Relaxed structures from a DFT study of these cases:
- an O vacancy with added F near the interface of amorphous Al2O3 on amorphous In3GaZn2O8
- an O vacancy near the interface of amorphous Al2O3 on amorphous In3GaZn2O8

They can include metastable forms and reference structures, such as a clean host or a free molecule. Learned potentials proposed many of the starting structures, and made any amorphous part.

A periodic cell (Al52FGa10In30O157Zn20, net moment 1 μB), relaxed in r2SCAN:
270
Lattice="11 0 0 0 11 0 0 0 26.1985" pbc="T T T"
O 0.289 10.032 0.199
In 8.25 3.558 0.344
O 7.578 9.478 0.258
In 2.557 3.711 0.644
O 5.537 7.159 0.576
Zn 3.596 0.329 0.789
Zn 6.921 0.258 0.814
O 9.254 5.242 0.923
Ga 5.716 5.263 1.043
O 1.253 7.668 1.008
O 5.936 3.2 1.136
In 3.458 7.448 1.099
In 9.375 9.226 1.237
O 3.833 5.224 1.397
In 0.16 5.911 1.475
Zn 0.023 2.348 1.66
O 9.144 2.302 1.682
O 3.214 9.655 1.737
O 3.259 2.017 1.908
Zn 1.301 9.813 2.006
O 1.022 3.938 2.276
O 5.816 0.128 2.398
O 9.466 7.512 2.37
O 0.817 0.758 2.643
Zn 8.466 5.743 2.649
O 8.825 10.645 2.634
O 6.54 5.652 2.716
In 5.308 2.137 2.797
O 3.912 7.261 3.147
Zn 4.111 5.205 3.42
Ga 2.323 1.525 3.494
Zn 8.842 2.764 3.515
O 0.587 6.491 3.586
O 0.214 9.409 3.628
In 4.266 9.451 3.572
Ga 10.248 0.046 3.756
O 7.138 1.99 3.937
O 9.434 4.553 3.98
Ga 10.209 7.7 4.112
O 4.712 3.555 4.195
O 6.162 8.931 4.156
In 7.221 10.737 4.156
O 3.579 0.382 4.268
In 0.64 4.394 4.34
Zn 2.315 7.113 4.33
O 10.06 1.633 4.625
In 6.434 6.9 4.565
O 2.639 5.281 4.822
O 1.794 2.576 4.906
O 8.554 7.179 5.001
O 2.958 8.719 5.219
Zn 1.193 9.471 5.386
O 8.99 10.252 5.452
In 6.316 2.919 5.629
O 6.861 5.028 5.667
O 10.876 8.074 5.889
O 6.378 0.485 5.997
Zn 4.327 0.51 6.055
In 8.963 5.024 6.055
In 3.159 3.913 6.214
O 0.102 4.844 6.311
O 5.154 6.946 6.252
In 9.158 1.121 6.483
Zn 1.206 1.589 6.549
O 4.532 2.383 6.609
O 8.13 3.001 6.76
In 8.926 8.45 6.837
O 1.206 10.654 6.857
Zn 0.401 6.561 7.099
In 3.898 8.267 7.142
Zn 5.878 5.515 7.32
O 10.645 1.967 7.554
O 4.304 10.316 7.62
O 2.138 2.856 7.746
O 9.379 6.452 7.651
O 1.799 7.765 7.882
O 7.199 8.76 7.957
In 6.437 10.771 8.024
O 4.19 4.729 8.071
Ga 0.956 9.483 8.228
O 8.369 0.565 8.369
In 4.008 2.556 8.709
O 10.193 9.168 8.788
O 5.954 1.724 8.922
In 7.781 2.798 8.866
O 6.843 4.849 8.912
In 0.392 3.042 9.115
Zn 8.661 5.614 9.246
O 4.392 8.037 9.251
O 9.457 3.868 9.715
Zn 2.298 7.502 9.828
In 6.588 8.164 9.9
O 1.824 9.667 9.855
In 3.961 10.124 9.882
O 3.256 1.098 10.018
In 4.841 5.218 10.051
In 9.279 0.075 10.163
O 6.088 10.208 10.194
Ga 10.179 8.057 10.341
O 10.845 1.374 10.42
O 1.85 3.748 10.403
O 8.525 7.206 10.416
O 0.549 6.906 10.63
Zn 1.486 0.449 10.674
O 4.648 3.263 10.727
Zn 5.971 1.661 10.934
O 7.962 1.677 10.873
O 3.221 6.311 11.07
O 6.041 6.496 11.167
O 9.882 9.517 11.524
Ga 3.013 2.743 11.564
In 9.267 2.941 11.845
In 1.444 5.31 11.86
O 3.743 9.537 12.012
Zn 7.889 6.368 12.14
O 2.108 1.29 12.333
In 4.508 7.485 12.297
O 10.854 4.015 12.449
O 7.985 4.516 12.627
O 5.31 1.237 12.69
O 6.263 8.584 12.678
Zn 5.535 10.354 12.772
O 2.9 4.066 12.857
O 10.016 1.399 13.313
Ga 9.927 8.949 13.294
O 8.711 7.546 13.507
Ga 0.837 1.436 13.606
In 2.46 9.463 13.638
O 0.628 8.37 13.745
O 3.409 7.528 14.005
O 0.93 5.647 14.06
Ga 5.888 2.041 14.211
Al 10.963 4.214 14.177
O 5.681 3.89 14.257
Al 7.526 4.195 14.296
Zn 3.853 4.497 14.355
O 7.695 2.4 14.497
In 7.141 8.514 14.572
O 1.31 10.94 14.576
O 6.348 10.46 14.671
O 0.927 2.865 14.757
O 9.398 9.908 14.819
Al 0.754 7.086 14.963
O 9.464 4.464 15.101
In 9.147 1.064 15.218
O 7.284 5.679 15.373
O 3.067 9.385 15.727
Al 3.64 7.634 15.844
O 5.235 1.566 15.938
O 4.041 5.76 15.897
O 10.211 7.244 15.875
O 5.618 7.672 15.935
Al 8.968 5.969 15.974
O 1.924 6.896 16.241
Al 6.139 0.059 16.287
O 2.992 3.519 16.302
Al 9.758 8.949 16.305
Al 1.812 10.518 16.26
Al 5.761 5.843 16.387
Al 1.224 2.636 16.512
O 8.076 8.446 16.626
O 10.388 2.047 16.72
Al 2.372 5.193 16.689
O 7.823 0.382 16.797
O 2.049 1.131 16.887
O 0.276 9.716 16.935
Al 4.525 2.864 16.958
O 0.636 4.316 17.055
O 5.716 4.178 17.236
Al 9.768 3.595 17.365
O 5.491 9.845 17.394
Al 6.526 8.27 17.48
O 8.882 5.18 17.566
O 8.027 2.892 17.811
O 3.855 7.746 17.867
O 6.604 6.407 17.969
Al 7.251 4.46 18.113
O 2.575 10.252 18.229
Al 7.898 1.238 18.334
Al 4.072 9.404 18.329
O 2.536 5.305 18.449
O 4.181 2.028 18.457
Al 2.522 1.13 18.709
Al 0.818 9.62 18.666
O 1.416 2.579 18.814
Al 2.692 6.967 18.939
Al 1.085 4.381 19.066
O 6.447 0.623 19.167
O 10.177 3.507 19.184
O 1.311 8.006 19.169
O 6.809 8.559 19.24
O 10.131 9.1 19.275
O 9.302 0.899 19.365
O 0.761 0.214 19.548
Al 10.86 1.866 19.516
O 0.023 5.765 19.468
Al 7.193 6.829 19.686
O 7.476 4.746 19.876
Al 10.644 7.451 19.917
Al 5.039 1.555 19.959
Al 9.413 5.052 19.956
O 8.9 6.824 20.055
O 4.507 9.379 20.129
Al 6.351 10.017 20.262
Al 9.448 10.367 20.251
O 3.313 0.887 20.413
O 3.405 6.799 20.547
O 1.813 4.326 20.901
O 5.905 6.41 20.861
O 5.879 2.848 20.95
O 7.937 10.245 21.059
O 0.403 1.911 21.273
Al 6.104 4.653 21.294
Al 4.802 7.787 21.274
Al 0.925 0.201 21.427
O 5.53 0.374 21.388
Al 3.76 10.48 21.488
Al 2.926 5.506 21.635
O 0.133 7.446 21.633
O 2.035 9.832 21.562
O 9.79 4.665 21.663
O 10.384 10.416 21.727
O 6.143 8.799 21.958
Al 1.349 3.099 22.077
O 4.333 4.565 22.195
Al 6.453 1.692 22.27
Al 1.681 8.153 22.385
Al 0.113 5.761 22.541
O 3.609 8.314 22.565
Al 7.513 9.601 22.637
O 8.131 2.239 22.651
O 7.157 4.833 22.81
O 1.889 6.322 22.806
Al 8.745 3.973 22.905
O 2.721 2.382 22.999
O 0.634 4.05 23.328
O 3.942 10.909 23.31
O 8.945 8.933 23.442
Al 10.439 10.029 23.423
O 0.958 0.388 23.453
Al 4.1 3.38 23.495
O 7.015 0.1 23.573
O 5.552 2.372 23.67
Al 2.598 0.838 23.895
O 9.943 5.973 23.854
O 0.684 8.774 23.901
O 4.972 6.443 24.023
Al 8.441 1.427 24.241
Al 6.504 5.745 24.209
Al 4.176 7.942 24.177
Al 9.159 7.401 24.303
Al 5.384 10.82 24.347
O 9.297 3.376 24.547
O 9.774 0.308 24.573
O 7.512 7.106 24.804
O 5.43 9.11 24.782
Al 0.025 3.864 24.952
O 3.968 3.374 25.275
O 2.888 8.165 25.339
Al 0.46 0.619 25.366
O 6.546 4.596 25.549
O 2.283 0.581 25.575
O 7.414 1.792 25.645
Al 5.644 2.591 25.591
Al 1.154 8.523 25.615
O 5.14 0.765 25.824
F 10.044 7.855 25.752
Al 6.547 8.214 25.834
O 0.381 2.326 25.862
O 1.022 4.919 25.961

A periodic cell (Al52FGa10In30O157Zn20, charge +1), relaxed in r2SCAN:
270
Lattice="11 0 0 0 11 0 0 0 26.1985" pbc="T T T"
In 8.256 3.543 0.301
O 7.467 9.478 0.282
O 5.553 7.052 0.391
In 2.562 3.78 0.599
O 1.248 7.614 0.725
O 10.852 10.443 0.709
Zn 3.462 0.378 0.788
Zn 6.735 0.188 0.855
O 9.308 5.21 0.948
Ga 5.744 5.239 1.002
O 6.03 3.209 1.098
In 3.467 7.408 1.056
In 9.221 9.281 1.335
O 3.884 5.196 1.403
In 0.105 6.098 1.538
Zn 1.218 9.433 1.635
O 3.172 9.619 1.631
O 9.134 2.346 1.718
Zn 10.973 2.689 1.743
O 3.288 2.095 1.878
O 1.081 4.211 2.197
O 9.447 7.531 2.425
O 5.693 0.143 2.463
O 0.828 1.101 2.577
O 6.552 5.698 2.677
Zn 8.475 5.716 2.676
In 5.33 2.192 2.779
O 8.723 10.676 2.762
O 3.899 7.299 3.095
Ga 10.384 0.219 3.402
Zn 4.122 5.242 3.415
Ga 2.341 1.641 3.485
O 0.241 9.519 3.53
In 4.237 9.53 3.498
Zn 8.827 2.741 3.585
O 0.597 6.634 3.62
O 7.111 2 3.952
O 9.477 4.541 3.983
O 6.12 8.943 4.11
O 4.714 3.587 4.17
Ga 10.182 7.822 4.16
O 3.464 0.407 4.278
In 0.676 4.53 4.331
Zn 2.345 7.2 4.344
In 7.213 10.734 4.271
O 10.022 1.522 4.626
In 6.449 6.938 4.568
O 2.673 5.367 4.832
O 1.774 2.705 4.885
O 8.553 7.183 5.027
O 2.969 8.801 5.204
Zn 1.19 9.593 5.298
In 6.284 2.92 5.649
O 6.862 5.043 5.654
O 8.754 10.176 5.704
O 10.865 8.195 5.896
O 6.255 0.527 6.002
Zn 4.237 0.548 6.059
In 8.966 5.021 6.065
O 5.158 6.981 6.246
In 3.12 3.999 6.255
O 0.119 4.933 6.295
In 9.2 1.06 6.507
Zn 1.172 1.674 6.512
O 4.468 2.437 6.589
O 8.125 2.979 6.724
O 1.152 10.73 6.82
In 8.876 8.449 6.927
Zn 0.39 6.652 7.07
In 3.908 8.312 7.135
Zn 5.88 5.544 7.311
O 10.614 2.091 7.509
O 4.268 10.352 7.624
O 2.115 2.894 7.747
O 9.372 6.463 7.657
O 1.809 7.817 7.846
In 6.421 10.789 8.012
O 4.183 4.776 8.066
O 7.142 8.765 8.061
Ga 0.944 9.526 8.178
O 8.359 0.584 8.395
In 3.994 2.579 8.702
In 7.79 2.8 8.843
O 10.191 9.178 8.774
O 5.95 1.756 8.879
O 6.839 4.857 8.889
In 0.384 3.064 9.13
Zn 8.639 5.633 9.26
O 4.367 8.086 9.26
O 9.439 3.882 9.702
Zn 2.313 7.538 9.803
O 1.798 9.703 9.817
In 3.932 10.15 9.884
O 3.247 1.123 10.01
In 6.573 8.235 10.018
In 4.854 5.219 10.052
In 9.265 0.086 10.183
O 6.051 10.294 10.216
Ga 10.191 8.072 10.331
O 10.837 1.379 10.385
O 1.875 3.758 10.384
O 8.531 7.23 10.417
O 0.565 6.925 10.589
Zn 1.477 0.468 10.67
O 4.656 3.265 10.707
Zn 5.965 1.629 10.904
O 7.955 1.677 10.873
O 3.23 6.325 11.043
O 6.042 6.495 11.165
O 9.886 9.531 11.514
Ga 3.027 2.752 11.566
In 9.255 2.94 11.844
In 1.463 5.325 11.829
O 3.725 9.534 12.013
Zn 7.916 6.36 12.129
O 2.104 1.303 12.32
In 4.5 7.481 12.298
O 10.874 4.001 12.38
O 7.961 4.508 12.576
O 6.274 8.605 12.601
O 5.291 1.256 12.678
O 2.926 4.089 12.844
Zn 5.518 10.371 12.76
O 10.03 1.403 13.308
Ga 9.942 8.962 13.291
O 8.715 7.564 13.477
Ga 0.848 1.436 13.61
O 0.644 8.387 13.744
In 2.478 9.468 13.668
O 0.915 5.676 13.978
O 3.43 7.513 14.016
Al 10.972 4.228 14.103
Ga 5.877 2.066 14.195
O 5.687 3.91 14.248
Al 7.545 4.201 14.264
Zn 3.854 4.511 14.367
O 7.694 2.399 14.463
In 7.136 8.496 14.541
O 6.34 10.432 14.638
O 1.361 10.971 14.604
O 0.951 2.903 14.721
O 9.428 9.919 14.811
Al 0.775 7.078 14.945
O 9.46 4.492 14.973
In 9.139 1.068 15.21
O 7.297 5.679 15.345
O 3.071 9.361 15.741
O 10.226 7.228 15.85
O 5.233 1.553 15.917
O 4.064 5.744 15.935
Al 8.992 5.939 15.929
Al 3.653 7.612 15.864
O 5.632 7.653 15.926
O 1.938 6.851 16.224
Al 6.136 0.04 16.254
O 3.008 3.512 16.326
Al 9.781 8.937 16.288
Al 1.838 10.519 16.299
Al 5.792 5.822 16.383
Al 1.238 2.644 16.462
O 8.091 8.445 16.587
O 10.408 2.056 16.685
O 7.814 0.367 16.778
Al 2.417 5.189 16.759
O 2.022 1.148 16.936
O 0.3 9.687 16.938
Al 4.537 2.83 16.976
O 0.672 4.278 17.121
O 5.74 4.145 17.236
Al 9.781 3.537 17.436
O 5.504 9.827 17.362
O 8.901 5.116 17.501
Al 6.549 8.271 17.452
O 8.05 2.832 17.818
O 3.897 7.717 17.918
O 6.656 6.377 17.952
Al 7.289 4.411 18.086
O 2.596 10.231 18.209
Al 7.899 1.177 18.343
Al 4.11 9.397 18.349
O 4.193 1.978 18.472
O 2.57 5.298 18.534
Al 0.867 9.566 18.667
Al 2.514 1.113 18.752
O 1.45 2.58 18.959
Al 1.089 4.362 19.076
Al 2.8 6.948 19.069
O 6.463 0.575 19.201
O 10.155 3.458 19.249
O 1.361 7.937 19.157
O 6.874 8.553 19.203
O 10.176 9.036 19.267
O 9.322 0.833 19.353
O 10.983 5.703 19.444
O 0.787 0.195 19.522
Al 10.866 1.826 19.55
Al 7.222 6.846 19.643
O 7.547 4.634 19.857
Al 10.689 7.393 19.883
Al 5.036 1.46 19.971
Al 9.405 5.015 20.018
O 8.909 6.793 20.097
O 4.566 9.446 20.089
Al 9.474 10.298 20.246
Al 6.355 9.945 20.281
O 3.323 0.853 20.466
O 3.422 6.761 20.746
O 5.949 6.283 20.77
O 5.902 2.781 20.938
O 1.68 4.407 21.057
O 7.961 10.223 21.065
Al 6.188 4.557 21.197
O 0.348 1.855 21.303
Al 0.951 0.125 21.387
O 2.045 9.716 21.379
O 5.562 0.314 21.464
Al 3.763 10.36 21.495
O 0.301 7.281 21.567
Al 4.965 7.49 21.646
O 10.424 10.277 21.706
O 9.732 4.729 21.793
Al 2.926 5.438 21.78
O 6.255 8.694 21.936
Al 1.3 3.024 22.121
Al 6.455 1.656 22.247
O 4.309 4.449 22.247
Al 1.76 8.164 22.301
Al 0.194 5.686 22.492
O 3.654 8.434 22.589
Al 7.625 9.498 22.616
O 7.163 4.696 22.741
O 8.151 2.089 22.765
Al 8.711 3.807 22.913
O 1.968 6.309 23.05
O 2.647 2.317 23.065
O 1.033 0.216 23.232
O 0.607 4.028 23.348
O 5.223 6.634 23.406
Al 10.675 9.972 23.448
O 3.889 10.895 23.364
Al 4.08 3.229 23.489
O 9.075 8.925 23.465
O 5.551 2.246 23.676
O 7.045 10.897 23.669
Al 2.483 0.748 23.938
O 0.863 8.602 23.891
Al 6.551 5.713 24.065
O 10.537 6.293 24.102
Al 4.244 7.887 24.139
Al 8.335 1.065 24.259
Al 9.276 7.452 24.388
Al 5.34 10.789 24.353
O 9.9 0.323 24.583
O 9.265 3.786 24.592
O 7.578 7.059 24.699
O 5.359 9.075 24.84
Al 1.309 6.983 24.889
Al 10.994 4.08 24.97
O 3.044 7.353 25.218
O 3.971 3.335 25.267
O 6.455 4.59 25.431
O 2.057 0.578 25.619
O 7.441 1.741 25.625
Al 5.664 2.574 25.568
Al 0.265 0.745 25.776
O 5.098 0.747 25.845
O 1.143 5.215 25.787
Al 6.584 8.171 25.772
O 0.361 2.568 25.936
F 9.81 7.964 25.929

A periodic cell (Al52FGa10In30O157Zn20, charge +1), relaxed in r2SCAN:
270
Lattice="11 0 0 0 11 0 0 0 26.1985" pbc="T T T"
O 0.297 10.042 0.215
In 8.301 3.543 0.307
O 7.575 9.462 0.265
In 2.573 3.714 0.635
O 5.568 7.134 0.596
Zn 6.891 0.227 0.824
Zn 3.588 0.334 0.789
O 9.279 5.231 0.953
O 1.271 7.693 1.035
O 5.943 3.186 1.146
Ga 5.739 5.239 1.056
In 3.488 7.438 1.101
In 9.378 9.231 1.232
O 3.852 5.215 1.408
In 0.178 5.929 1.482
Zn 0.039 2.397 1.626
O 9.164 2.303 1.69
O 3.234 9.657 1.741
O 3.275 2.023 1.911
Zn 1.319 9.78 1.998
O 1.045 3.954 2.288
O 5.818 0.11 2.432
O 9.47 7.525 2.38
O 0.835 0.784 2.609
O 8.832 10.639 2.639
O 6.553 5.639 2.738
Zn 8.478 5.738 2.659
In 5.323 2.128 2.803
O 3.926 7.261 3.153
Zn 4.109 5.19 3.42
Ga 2.333 1.544 3.488
Zn 8.843 2.763 3.516
O 0.59 6.506 3.596
O 0.222 9.439 3.628
In 4.281 9.46 3.571
Ga 10.302 0.1 3.661
O 7.149 1.981 3.945
O 9.444 4.542 3.993
Ga 10.203 7.715 4.118
O 4.714 3.542 4.199
O 6.162 8.925 4.182
In 7.241 10.724 4.182
O 3.56 0.38 4.272
In 0.645 4.407 4.343
Zn 2.325 7.117 4.324
O 10.051 1.604 4.629
In 6.434 6.891 4.567
O 2.648 5.284 4.827
O 1.786 2.581 4.903
O 8.552 7.164 5.001
O 2.956 8.726 5.213
Zn 1.19 9.478 5.385
O 8.929 10.22 5.519
In 6.315 2.906 5.635
O 6.862 5.018 5.674
O 10.867 8.086 5.886
O 6.353 0.492 5.996
Zn 4.311 0.516 6.055
In 8.964 5.012 6.061
In 3.152 3.915 6.222
O 5.142 6.931 6.244
O 0.109 4.854 6.312
In 9.169 1.093 6.492
Zn 1.197 1.598 6.547
O 4.524 2.388 6.612
O 8.13 2.981 6.755
In 8.91 8.442 6.845
O 1.185 10.664 6.854
Zn 0.395 6.573 7.092
In 3.902 8.267 7.13
Zn 5.871 5.506 7.318
O 10.634 2.004 7.536
O 9.372 6.446 7.649
O 4.298 10.311 7.607
O 2.135 2.853 7.745
O 1.8 7.772 7.863
O 7.176 8.746 7.957
In 6.433 10.767 8.015
O 4.182 4.732 8.071
Ga 0.949 9.485 8.221
O 8.368 0.553 8.376
In 4.003 2.553 8.711
O 10.189 9.158 8.772
O 5.955 1.722 8.914
In 7.78 2.791 8.862
O 6.837 4.843 8.907
In 0.389 3.036 9.123
Zn 8.654 5.609 9.25
O 4.386 8.037 9.234
O 9.448 3.861 9.706
Zn 2.293 7.509 9.815
O 1.822 9.658 9.844
In 6.579 8.166 9.902
In 3.961 10.114 9.877
O 3.264 1.081 10.003
In 4.832 5.212 10.053
In 9.277 0.081 10.171
O 6.087 10.208 10.176
Ga 10.17 8.057 10.33
O 10.86 1.352 10.391
O 1.858 3.752 10.389
O 8.514 7.21 10.401
O 0.539 6.903 10.598
Zn 1.502 0.444 10.671
O 4.642 3.257 10.721
Zn 5.964 1.643 10.925
O 7.96 1.672 10.867
O 3.215 6.319 11.055
O 6.028 6.503 11.149
O 9.868 9.519 11.507
Ga 3.01 2.759 11.572
In 1.439 5.319 11.844
In 9.238 2.948 11.855
O 3.735 9.537 12.005
Zn 7.883 6.382 12.134
O 2.107 1.303 12.324
In 4.5 7.484 12.297
O 10.856 4.003 12.409
O 7.95 4.524 12.584
O 5.306 1.237 12.682
O 6.254 8.583 12.667
O 2.904 4.091 12.848
Zn 5.52 10.353 12.792
O 10.009 1.397 13.293
Ga 9.92 8.965 13.288
O 8.704 7.564 13.485
Ga 0.829 1.442 13.595
In 2.457 9.469 13.64
O 0.623 8.382 13.725
O 0.91 5.665 14.013
O 3.403 7.531 14.002
Al 10.953 4.225 14.136
Ga 5.883 2.058 14.198
O 5.678 3.903 14.241
Al 7.529 4.214 14.272
Zn 3.849 4.507 14.359
O 7.694 2.411 14.462
In 7.132 8.506 14.571
O 1.31 10.953 14.57
O 0.915 2.882 14.735
O 6.34 10.452 14.666
O 9.399 9.92 14.811
Al 0.746 7.092 14.941
O 9.436 4.498 15.003
In 9.134 1.075 15.207
O 7.274 5.702 15.348
O 3.055 9.387 15.723
Al 3.633 7.636 15.846
O 5.231 1.573 15.921
O 4.04 5.766 15.902
Al 8.968 5.961 15.94
O 10.201 7.25 15.851
O 5.612 7.68 15.938
O 1.912 6.887 16.221
Al 6.131 0.063 16.279
O 2.987 3.524 16.29
Al 9.754 8.954 16.295
Al 1.804 10.526 16.26
Al 5.763 5.85 16.383
Al 1.209 2.644 16.489
O 8.07 8.467 16.619
O 10.374 2.062 16.702
Al 2.367 5.194 16.691
O 7.812 0.396 16.789
O 2.03 1.143 16.886
Al 4.525 2.871 16.947
O 0.27 9.719 16.934
O 0.628 4.31 17.066
O 5.723 4.181 17.224
Al 9.766 3.58 17.416
O 5.487 9.853 17.395
O 8.88 5.161 17.523
Al 6.526 8.278 17.479
O 8.026 2.886 17.841
O 3.845 7.755 17.861
O 6.613 6.409 17.966
Al 7.257 4.463 18.11
O 2.57 10.261 18.224
Al 7.897 1.228 18.34
Al 4.069 9.411 18.33
O 4.183 2.03 18.445
O 2.533 5.308 18.448
Al 2.521 1.137 18.704
Al 0.813 9.618 18.666
O 1.411 2.575 18.838
Al 2.694 6.969 18.939
Al 1.092 4.378 19.079
O 6.449 0.614 19.178
O 10.169 3.503 19.222
O 1.311 8.004 19.171
O 6.812 8.559 19.241
O 10.133 9.093 19.283
O 9.305 0.892 19.371
Al 10.863 1.86 19.543
O 0.023 5.754 19.495
O 0.759 0.206 19.564
Al 7.201 6.83 19.684
Al 5.04 1.553 19.947
O 7.488 4.75 19.877
Al 10.651 7.448 19.929
Al 9.416 5.05 20.008
O 8.905 6.824 20.074
O 4.511 9.381 20.133
Al 6.358 10.014 20.268
Al 9.455 10.361 20.26
O 3.327 0.887 20.405
O 3.417 6.796 20.541
O 5.885 2.851 20.937
O 1.831 4.319 20.901
O 5.913 6.409 20.863
O 7.943 10.236 21.071
O 0.407 1.905 21.296
Al 6.108 4.657 21.291
Al 4.806 7.787 21.265
Al 0.926 0.193 21.436
O 5.536 0.375 21.404
Al 3.769 10.486 21.491
Al 2.943 5.501 21.63
O 0.151 7.443 21.644
O 2.048 9.837 21.581
O 9.777 4.675 21.722
O 10.388 10.408 21.739
O 6.146 8.788 21.959
Al 1.374 3.093 22.079
O 4.346 4.559 22.198
Al 6.435 1.709 22.253
Al 1.7 8.149 22.392
Al 0.15 5.763 22.563
O 3.625 8.3 22.572
Al 7.53 9.556 22.635
O 8.126 2.179 22.686
O 7.158 4.798 22.812
O 1.923 6.325 22.807
Al 8.727 3.903 22.91
O 2.742 2.365 22.998
O 0.685 4.06 23.326
O 3.943 10.894 23.325
O 8.966 8.908 23.446
Al 10.458 10.013 23.433
O 0.954 0.387 23.474
Al 4.11 3.374 23.5
O 7.024 0.029 23.615
O 5.563 2.359 23.676
Al 2.6 0.831 23.903
O 10.095 6.015 23.948
O 0.707 8.773 23.916
O 4.989 6.411 24.055
Al 8.355 1.264 24.235
Al 6.525 5.716 24.217
Al 4.18 7.906 24.18
Al 9.199 7.39 24.326
Al 5.377 10.779 24.361
O 9.769 0.276 24.592
O 9.309 3.479 24.558
O 7.543 7.077 24.804
O 5.428 9.073 24.797
Al 0.03 3.949 24.936
O 3.986 3.365 25.281
Al 0.453 0.646 25.366
O 2.901 8.142 25.354
O 2.279 0.603 25.588
Al 5.66 2.582 25.599
O 6.569 4.573 25.564
Al 1.171 8.527 25.626
O 7.425 1.768 25.655
O 5.151 0.743 25.835
O 0.377 2.368 25.841
F 10.043 7.88 25.79
Al 6.563 8.182 25.831
O 1.06 4.948 25.981
